Relaxed structures: Pm-3m NdCd(100) on P63mc ZnO(11-20)

2 cells of NdCd(100) on 1 of ZnO(11-20), with [01-1] along [0001]; the film is strained by +3.5% and −3.8% in the plane and +0.6% along its normal. The learned potential PET-MAD placed the film on the substrate, for up to three pairs of terminations. DFT then relaxed up to 6 Å on each side of the interface, with the rest of the substrate held and the rest of the film rigid, and the same atoms of each slab alone.

The interface (8 Cd, 8 Nd, 28 O and 28 Zn atoms), relaxed in r2SCAN+rVV10:
72
Lattice="5.2019 0 0 0 5.5981 0 0 0 50.4" pbc="T T F"
O 3.242 0.98 6.681
O 0.642 4.628 6.684
Zn 5.065 0.711 6.927
Zn 2.465 4.895 6.929
O 0.631 1.843 8.303
Zn 2.601 1.911 8.252
Zn 0 3.692 8.25
O 3.232 3.761 8.302
O 3.218 0.95 9.899
Zn 5.193 0.916 9.933
O 0.618 4.651 9.9
Zn 2.592 4.683 9.934
O 0.627 1.866 11.522
Zn 2.603 1.866 11.522
Zn 0.002 3.732 11.522
O 3.228 3.732 11.522
Zn 0.002 0.933 13.138
O 3.228 0.933 13.138
O 0.627 4.665 13.138
Zn 2.603 4.665 13.138
O 0.627 1.866 14.754
Zn 2.603 1.866 14.754
Zn 0.002 3.732 14.754
O 3.228 3.732 14.754
Zn 0.002 0.933 16.37
O 3.228 0.933 16.37
O 0.627 4.665 16.37
Zn 2.603 4.665 16.37
O 0.627 1.866 17.986
Zn 2.603 1.866 17.986
Zn 0.002 3.732 17.986
O 3.228 3.732 17.986
Zn 0.002 0.933 19.602
O 3.228 0.933 19.602
O 0.627 4.665 19.602
Zn 2.603 4.665 19.602
O 0.627 1.866 21.218
Zn 2.603 1.866 21.218
Zn 0.002 3.732 21.218
O 3.228 3.732 21.218
O 3.219 0.929 22.837
Zn 5.193 0.932 22.825
O 0.618 4.667 22.837
Zn 2.592 4.664 22.826
O 0.62 1.88 24.428
O 3.221 3.714 24.428
Zn 2.592 1.854 24.46
Zn 5.193 3.74 24.46
Zn 5.194 0.973 26.041
Zn 2.594 4.619 26.041
O 3.221 0.89 26.062
O 0.62 4.703 26.063
O 0.677 2.013 27.568
O 3.278 3.579 27.568
Zn 2.675 1.627 27.798
Zn 0.074 3.964 27.799
Nd 0.157 1.318 29.606
Nd 2.758 4.271 29.606
Cd 2.713 1.604 31.591
Cd 0.113 3.984 31.591
Nd 0.105 1.32 33.485
Nd 2.706 4.267 33.485
Cd 2.703 1.394 35.385
Cd 0.102 4.193 35.385
Nd 0.102 1.394 37.308
Nd 2.703 4.193 37.308
Cd 2.705 1.399 39.337
Cd 0.104 4.198 39.337
Nd 0.104 1.385 41.375
Nd 2.705 4.184 41.375
Cd 2.706 1.388 43.304
Cd 0.105 4.187 43.304

The strained slab of Pm-3m NdCd(100) alone (8 Cd and 8 Nd atoms), relaxed in r2SCAN+rVV10:
16
Lattice="5.2019 0 0 0 5.5981 0 0 0 28" pbc="T T F"
Nd 0.118 1.389 7.424
Nd 2.719 4.192 7.424
Cd 2.719 1.396 9.18
Cd 0.118 4.187 9.18
Nd 0.118 1.39 11.133
Nd 2.719 4.192 11.133
Cd 2.718 1.393 13.022
Cd 0.117 4.192 13.022
Nd 0.117 1.393 14.945
Nd 2.718 4.192 14.945
Cd 2.72 1.398 16.974
Cd 0.119 4.197 16.974
Nd 0.119 1.384 19.012
Nd 2.72 4.183 19.012
Cd 2.722 1.387 20.941
Cd 0.121 4.186 20.941
